Relaxed crystal structures

Cs2HfCl6 (Fm-3m), relaxed in HSEsol:
{"group": "Fm-3m", "cell": {"a": 10.404}, "sites": [["Cs", "8c", 0.25, 0.25, 0.25], ["Hf", "4a", 0, 0, 0], ["Cl", "24e", 0.2345, 0, 0]]}

Cs2HfI6 (Fm-3m), relaxed in HSEsol:
{"group": "Fm-3m", "cell": {"a": 11.582}, "sites": [["Cs", "8c", 0.25, 0.25, 0.25], ["Hf", "4a", 0, 0, 0], ["I", "24e", 0.2439, 0, 0]]}

Cs2HfF6 (P-3m1), relaxed in HSEsol:
{"group": "P-3m1", "cell": {"a": 6.337, "c": 4.973}, "sites": [["Cs", "2d", "1/3", "2/3", 0.6942], ["Hf", "1a", 0, 0, 0], ["F", "6i", 0.1515, -0.1515, 0.2213]]}

Cs2PbF6 (P-3m1), relaxed in HSEsol:
{"group": "P-3m1", "cell": {"a": 6.378, "c": 4.978}, "sites": [["Cs", "2d", "1/3", "2/3", 0.7022], ["Pb", "1a", 0, 0, 0], ["F", "6i", 0.1561, -0.1561, 0.2244]]}

Cs2PbF6 (Fm-3m), relaxed in HSEsol:
{"group": "Fm-3m", "cell": {"a": 9.221}, "sites": [["Cs", "8c", 0.25, 0.25, 0.25], ["Pb", "4a", 0, 0, 0], ["F", "24e", 0.2222, 0, 0]]}

Cs2PbF6 (P-62m), relaxed in HSEsol:
{"group": "P-62m", "cell": {"a": 7.019, "c": 3.611}, "sites": [["Cs", "2d", "1/3", "2/3", 0.5], ["Pb", "1a", 0, 0, 0], ["F", "3f", 0.7018, 0, 0], ["F", "3g", 0.2056, 0, 0.5]]}

Cs2HfF6 (P-62m), relaxed in HSEsol:
{"group": "P-62m", "cell": {"a": 6.972, "c": 3.522}, "sites": [["Cs", "2d", "1/3", "2/3", 0.5], ["Hf", "1a", 0, 0, 0], ["F", "3f", 0.7076, 0, 0], ["F", "3g", 0.1989, 0, 0.5]]}

Cs2SnF6 (P-62m), relaxed in HSEsol:
{"group": "P-62m", "cell": {"a": 6.949, "c": 3.534}, "sites": [["Cs", "2d", "1/3", "2/3", 0.5], ["Sn", "1a", 0, 0, 0], ["F", "3f", 0.7115, 0, 0], ["F", "3g", 0.2011, 0, 0.5]]}

Cs2SnF6 (P-3m1), relaxed in HSEsol:
{"group": "P-3m1", "cell": {"a": 6.276, "c": 4.995}, "sites": [["Cs", "2d", "1/3", "2/3", 0.6977], ["Sn", "1a", 0, 0, 0], ["F", "6i", 0.1503, -0.1503, 0.2176]]}

Cs2PbF6 (Amm2), relaxed in HSEsol:
{"group": "Amm2", "cell": {"a": 4.219, "b": 12.07, "c": 6.872}, "sites": [["Cs", "4e", 0.5, 0.3309, 0.9565], ["Pb", "2a", 0, 0, 0.0068], ["F", "2b", 0.5, 0, 0.0306], ["F", "2a", 0, 0, 0.3149], ["F", "4d", 0, 0.165, 0.1074], ["F", "4d", 0, 0.1034, 0.7648]]}

Cs2PbF6 (P-31m), relaxed in HSEsol:
{"group": "P-31m", "cell": {"a": 6.749, "c": 5.226}, "sites": [["Cs", "2d", "1/3", "2/3", 0.5], ["Pb", "1a", 0, 0, 0], ["F", "6k", 0.2532, 0, 0.2195]]}
